Relaxed structures: I-42d ZnCN2(110) on Fd-3m Si(100)

3 cells of ZnCN2(110) on 7 of Si(100), with [001] along [001]; the film is strained by +3.1% and −0.3% in the plane and −1.0% along its normal. The learned potential PET-MAD placed the film on the substrate, for up to three pairs of terminations. DFT then relaxed up to 6 Å on each side of the interface, with the rest of the substrate held and the rest of the film rigid, and the same atoms of each slab alone.

The interface (36 C, 14 H, 72 N, 119 Si and 36 Zn atoms), relaxed in r2SCAN+rVV10:
277
Lattice="3.8403 3.8403 0 -15.3612 11.5209 0 0 0 56" pbc="T T F"
H -1.918 1.659 7.345
H -5.758 5.5 7.345
H -1.918 5.5 7.345
H -9.598 9.34 7.345
H -5.758 9.34 7.345
H -13.438 13.18 7.345
H -9.598 13.18 7.345
H -1.926 3.691 8.495
H 1.915 3.691 8.495
H -9.606 7.531 8.495
H -5.766 7.531 8.495
H -1.926 7.531 8.495
H -13.447 11.371 8.495
H -9.606 11.371 8.495
Si -1.921 2.223 8.719
Si 1.92 2.223 8.719
Si -5.761 6.063 8.719
Si -1.921 6.063 8.719
Si -9.601 9.904 8.719
Si -5.761 9.904 8.719
Si -9.601 13.744 8.719
Si -0.001 1.896 10.01
Si -3.842 5.736 10.01
Si -0.001 5.736 10.01
Si -11.522 9.576 10.01
Si -7.682 9.576 10.01
Si -3.842 9.576 10.01
Si -11.522 13.416 10.01
Si -3.84 3.818 11.366
Si 0 3.818 11.366
Si -7.68 7.658 11.366
Si -3.84 7.658 11.366
Si -11.521 11.498 11.366
Si -7.68 11.499 11.366
Si -11.521 15.339 11.366
Si -1.921 3.842 12.722
Si 1.92 3.842 12.722
Si -9.601 7.683 12.722
Si -5.761 7.683 12.722
Si -1.921 7.683 12.722
Si -13.441 11.523 12.722
Si -9.601 11.523 12.722
Si -1.92 1.92 14.077
Si 1.92 1.92 14.077
Si -5.76 5.76 14.077
Si -1.92 5.76 14.077
Si -9.601 9.601 14.077
Si -5.76 9.601 14.077
Si -9.601 13.441 14.077
Si 0 1.92 15.435
Si -7.681 5.76 15.435
Si -3.84 5.76 15.435
Si 0 5.76 15.435
Si -11.521 9.601 15.435
Si -7.681 9.601 15.435
Si -11.521 13.441 15.435
Si 0 0 16.793
Si -3.84 3.84 16.793
Si 0 3.84 16.793
Si -7.681 7.681 16.793
Si -3.84 7.681 16.793
Si -11.521 11.521 16.793
Si -7.681 11.521 16.793
Si -1.92 3.84 18.15
Si 1.92 3.84 18.15
Si -9.601 7.681 18.15
Si -5.76 7.681 18.15
Si -1.92 7.681 18.15
Si -13.441 11.521 18.15
Si -9.601 11.521 18.15
Si -1.92 1.92 19.508
Si 1.92 1.92 19.508
Si -5.76 5.76 19.508
Si -1.92 5.76 19.508
Si -9.601 9.601 19.508
Si -5.76 9.601 19.508
Si -9.601 13.441 19.508
Si 0 1.92 20.866
Si -7.681 5.76 20.866
Si -3.84 5.76 20.866
Si 0 5.76 20.866
Si -11.521 9.601 20.866
Si -7.681 9.601 20.866
Si -11.521 13.441 20.866
Si 0 0 22.223
Si -3.84 3.84 22.223
Si 0 3.84 22.223
Si -7.681 7.681 22.223
Si -3.84 7.681 22.223
Si -11.521 11.521 22.223
Si -7.681 11.521 22.223
Si -1.92 3.84 23.581
Si 1.92 3.84 23.581
Si -9.601 7.681 23.581
Si -5.76 7.681 23.581
Si -1.92 7.681 23.581
Si -13.441 11.521 23.581
Si -9.601 11.521 23.581
Si -1.92 1.92 24.939
Si 1.92 1.92 24.939
Si -5.76 5.76 24.939
Si -1.92 5.76 24.939
Si -9.601 9.601 24.939
Si -5.76 9.601 24.939
Si -9.601 13.441 24.939
Si 0 1.93 26.227
Si -3.829 5.813 26.307
Si 0.01 5.786 26.343
Si -11.519 9.586 26.252
Si -3.846 9.561 26.276
Si -11.516 13.454 26.329
Si -7.701 9.574 26.359
Si 0.017 0.088 27.631
Si 0.001 3.769 27.625
Si -11.54 11.465 27.625
Si -3.819 3.925 27.678
Si -7.753 7.575 27.679
Si -3.797 7.716 27.726
Si -7.668 11.576 27.672
Si -1.863 3.904 29.035
Si 1.93 3.853 28.97
Si -5.809 7.623 28.971
Si -13.44 11.561 29.024
Si -9.628 11.562 28.966
Si -1.84 7.789 29.145
Si -9.668 7.577 29.159
Si -8.947 9.63 30.131
Si -2.556 1.924 30.165
Si -12.699 13.499 30.221
Si -10.29 13.477 30.22
Si -1.162 5.804 30.262
Si -4.964 5.894 30.328
Si -6.578 9.433 30.278
N -1.781 1.605 31.833
N -9.45 10.031 31.926
N -5.939 6.189 32.01
N -13.131 13.549 32.022
C -1.029 2.483 32.321
Zn -6.915 8.038 32.268
Zn -9.394 13.715 32.345
C -6.59 5.141 32.366
C -8.862 11.019 32.391
Zn -1.39 5.341 32.512
N -3.314 7.999 32.662
C -13.013 12.544 32.74
N -0.367 3.368 32.784
N -8.319 12.025 32.798
Zn 1.538 3.839 32.925
N -8.738 7.312 33.01
Zn -4.252 6.399 33.116
Zn -10.237 8.612 33.136
N -3.155 4.745 33.195
C -5.428 10.114 33.406
N -12.899 11.551 33.436
C -3.639 3.661 33.466
N -0.284 6.416 33.775
N -6.05 9.122 33.767
N 2.147 3.868 34.847
N -4.354 6.58 35.149
N -10.521 9.149 35.069
C -0.668 0.599 35.223
C -9.486 9.689 35.452
Zn -13.312 11.476 35.491
N 0.377 1.133 35.589
C -3.321 7.077 35.561
Zn -6.79 8.944 35.595
Zn -0.655 6.32 35.725
N -8.417 10.199 35.749
N -9.805 13.358 35.76
N -7.23 7.053 35.928
N -2.246 7.56 35.917
N -0.863 4.351 35.961
Zn 0.699 3.094 36.064
Zn -5.764 5.658 36.129
Zn -8.155 12.139 36.072
C -10.847 12.832 36.151
C -1.924 3.824 36.28
C -8.282 6.561 36.315
N -11.851 12.272 36.58
N -2.946 3.277 36.665
N -5.456 9.858 36.726
N 0.987 3.187 38.094
N -5.414 5.747 38.094
N -7.974 12.148 38.094
C 1.627 4.151 38.485
C -4.773 6.711 38.485
C -11.174 9.271 38.485
Zn -2.886 2.929 38.637
Zn -5.446 9.329 38.637
Zn -11.847 11.889 38.637
N -1.617 1.325 38.828
N -4.177 7.726 38.828
N -10.578 10.286 38.828
N -0.977 6.444 38.944
N -7.378 9.004 38.944
N -13.778 11.564 38.944
Zn 0.315 1.648 39.136
Zn -2.246 8.048 39.136
Zn -8.646 10.608 39.136
C -1.571 5.429 39.288
C -7.972 7.989 39.288
C -10.532 14.39 39.288
N -2.212 4.464 39.679
N -8.612 7.025 39.679
N -11.172 13.425 39.679
N 0.276 2.024 41.136
N -2.284 8.425 41.136
N -8.684 10.985 41.136
C 1.294 2.578 41.537
C -5.107 5.138 41.537
C -7.667 11.539 41.537
Zn -2.471 4.413 41.685
Zn -8.872 6.973 41.685
Zn -11.432 13.374 41.685
N 2.347 3.104 41.887
N -4.054 5.664 41.887
N -10.454 8.225 41.887
N -2.773 2.465 41.975
N -5.333 8.865 41.975
N -11.734 11.425 41.975
Zn -1.191 1.213 42.174
Zn -3.751 7.613 42.174
Zn -10.152 10.173 42.174
C 0.013 5.779 42.323
C -6.387 8.339 42.323
C -12.788 10.899 42.323
N -1.006 5.228 42.723
N -7.406 7.788 42.723
N -9.967 14.189 42.723
N -0.831 1.248 44.167
N -3.391 7.649 44.167
N -9.791 10.209 44.167
C -0.292 2.258 44.582
C -2.853 8.658 44.582
C -9.253 11.218 44.582
Zn -1.054 4.893 44.712
Zn -7.454 7.453 44.712
Zn -10.014 13.854 44.712
N 0.222 3.306 44.961
N -2.988 4.562 45.005
N -6.178 5.866 44.961
N -9.389 7.123 45.005
N -8.738 12.267 44.961
N -11.949 13.523 45.005
Zn 2.202 3.596 45.158
Zn -4.198 6.156 45.158
Zn -10.599 8.716 45.158
C -3.533 3.519 45.355
C -6.094 9.92 45.355
C -12.494 12.48 45.355
N -0.27 6.363 45.746
N -6.67 8.923 45.746
N -13.071 11.483 45.746
N 2.177 3.983 47.148
N -4.223 6.543 47.148
N -10.624 9.103 47.148
C -0.693 0.743 47.57
C -3.253 7.144 47.57
C -9.654 9.704 47.57
Zn 0.526 3.239 47.814
Zn -5.874 5.799 47.814
Zn -0.615 6.397 47.8
Zn -7.016 8.958 47.8
Zn -13.416 11.518 47.8
Zn -8.434 12.199 47.814
N 0.343 1.303 47.91
N -2.218 7.703 47.91
N -8.618 10.264 47.91
N -0.863 4.493 48.171
N -7.264 7.053 48.171
N -9.824 13.454 48.171
C -1.985 3.976 48.405
C -8.385 6.537 48.405
C -10.946 12.937 48.405
N -3.04 3.491 48.653
N -5.6 9.891 48.653
N -12 12.451 48.653

The strained slab of I-42d ZnCN2(110) alone (36 C, 72 N and 36 Zn atoms), relaxed in r2SCAN+rVV10:
144
Lattice="3.8403 3.8403 0 -15.3612 11.5209 0 0 0 30.24" pbc="T T F"
N -0.629 1.163 6.845
N -3.189 7.564 6.845
N -9.589 10.124 6.845
C -0.139 2.21 7.122
C -2.7 8.611 7.122
C -9.1 11.171 7.122
N 0.374 3.335 7.371
N -6.027 5.895 7.371
N -8.587 12.295 7.371
N -2.819 4.559 7.619
N -9.22 7.119 7.619
N -11.78 13.519 7.618
Zn 2.279 3.59 7.704
Zn -0.883 4.725 7.719
Zn -4.121 6.15 7.704
Zn -7.283 7.285 7.719
Zn -10.522 8.71 7.704
Zn -9.843 13.685 7.719
C -3.373 3.516 7.955
C -5.934 9.916 7.954
C -12.334 12.477 7.954
N -0.126 6.374 8.364
N -6.527 8.935 8.364
N -12.927 11.495 8.364
N 2.246 3.916 9.782
N -4.155 6.476 9.782
N -10.555 9.037 9.782
C -0.598 0.65 10.182
C -3.159 7.051 10.182
C -9.559 9.611 10.182
Zn -0.522 6.391 10.355
Zn -6.922 8.951 10.355
Zn -13.322 11.512 10.355
N 0.45 1.196 10.529
N -0.826 4.41 10.518
N -7.226 6.97 10.519
N -2.111 7.597 10.529
N -8.511 10.157 10.529
N -9.786 13.371 10.518
Zn 0.758 3.134 10.78
Zn -5.643 5.695 10.78
Zn -8.203 12.095 10.78
C -1.864 3.888 10.922
C -8.264 6.448 10.922
C -10.825 12.849 10.922
N -2.861 3.335 11.359
N -5.421 9.736 11.359
N -11.821 12.296 11.359
N 1.019 3.22 12.799
N -5.382 5.78 12.799
N -7.942 12.181 12.799
C 1.659 4.184 13.19
C -4.741 6.744 13.19
C -11.142 9.304 13.19
Zn -2.854 2.962 13.341
Zn -5.414 9.362 13.341
Zn -11.815 11.922 13.341
N -1.585 1.358 13.532
N -4.145 7.759 13.532
N -10.546 10.319 13.532
N -0.945 6.476 13.649
N -7.345 9.037 13.649
N -13.746 11.597 13.649
Zn 0.347 1.681 13.841
Zn -2.213 8.081 13.841
Zn -8.614 10.641 13.841
C -1.539 5.462 13.993
C -7.94 8.022 13.993
C -10.5 14.423 13.993
N -2.18 4.497 14.384
N -8.58 7.058 14.384
N -11.14 13.458 14.384
N 0.308 2.057 15.84
N -6.092 4.617 15.84
N -8.652 11.018 15.84
C 1.326 2.611 16.241
C -5.075 5.171 16.241
C -7.635 11.572 16.241
Zn -2.439 4.446 16.39
Zn -8.839 7.006 16.39
Zn -11.4 13.407 16.39
N 2.379 3.137 16.592
N -4.021 5.697 16.592
N -10.422 8.258 16.592
N -2.741 2.498 16.679
N -5.301 8.898 16.679
N -11.702 11.459 16.679
Zn -1.159 1.246 16.878
Zn -3.719 7.646 16.878
Zn -10.12 10.206 16.878
C 0.045 5.812 17.027
C -6.355 8.372 17.027
C -12.756 10.932 17.027
N -0.974 5.261 17.427
N -7.374 7.821 17.427
N -13.775 10.381 17.427
N -0.799 1.282 18.871
N -3.359 7.682 18.871
N -9.759 10.242 18.871
C -0.26 2.291 19.287
C -2.821 8.691 19.287
C -9.221 11.251 19.287
Zn -1.022 4.926 19.416
Zn -7.422 7.486 19.416
Zn -9.982 13.887 19.416
N 0.254 3.339 19.666
N -2.956 4.596 19.709
N -6.146 5.899 19.666
N -9.357 7.156 19.709
N -8.706 12.3 19.666
N -11.917 13.556 19.709
Zn 2.234 3.629 19.863
Zn -4.166 6.189 19.863
Zn -10.567 8.749 19.863
C -3.501 3.552 20.059
C -6.061 9.953 20.059
C -12.462 12.513 20.059
N -0.238 6.396 20.451
N -6.638 8.956 20.451
N -13.039 11.516 20.451
N 2.209 4.016 21.853
N -4.191 6.576 21.853
N -10.592 9.136 21.853
C -0.661 0.776 22.275
C -3.221 7.177 22.275
C -9.622 9.737 22.275
Zn 0.559 3.271 22.519
Zn -5.842 5.832 22.519
Zn -0.583 6.431 22.505
Zn -6.983 8.991 22.505
Zn -13.384 11.551 22.505
Zn -8.402 12.232 22.519
N 0.375 1.336 22.614
N -2.185 7.736 22.614
N -8.586 10.297 22.614
N -0.831 4.526 22.876
N -7.232 7.086 22.876
N -9.792 13.487 22.876
C -1.953 4.009 23.11
C -8.353 6.569 23.11
C -10.914 12.97 23.11
N -3.007 3.524 23.358
N -5.568 9.924 23.358
N -11.968 12.484 23.358
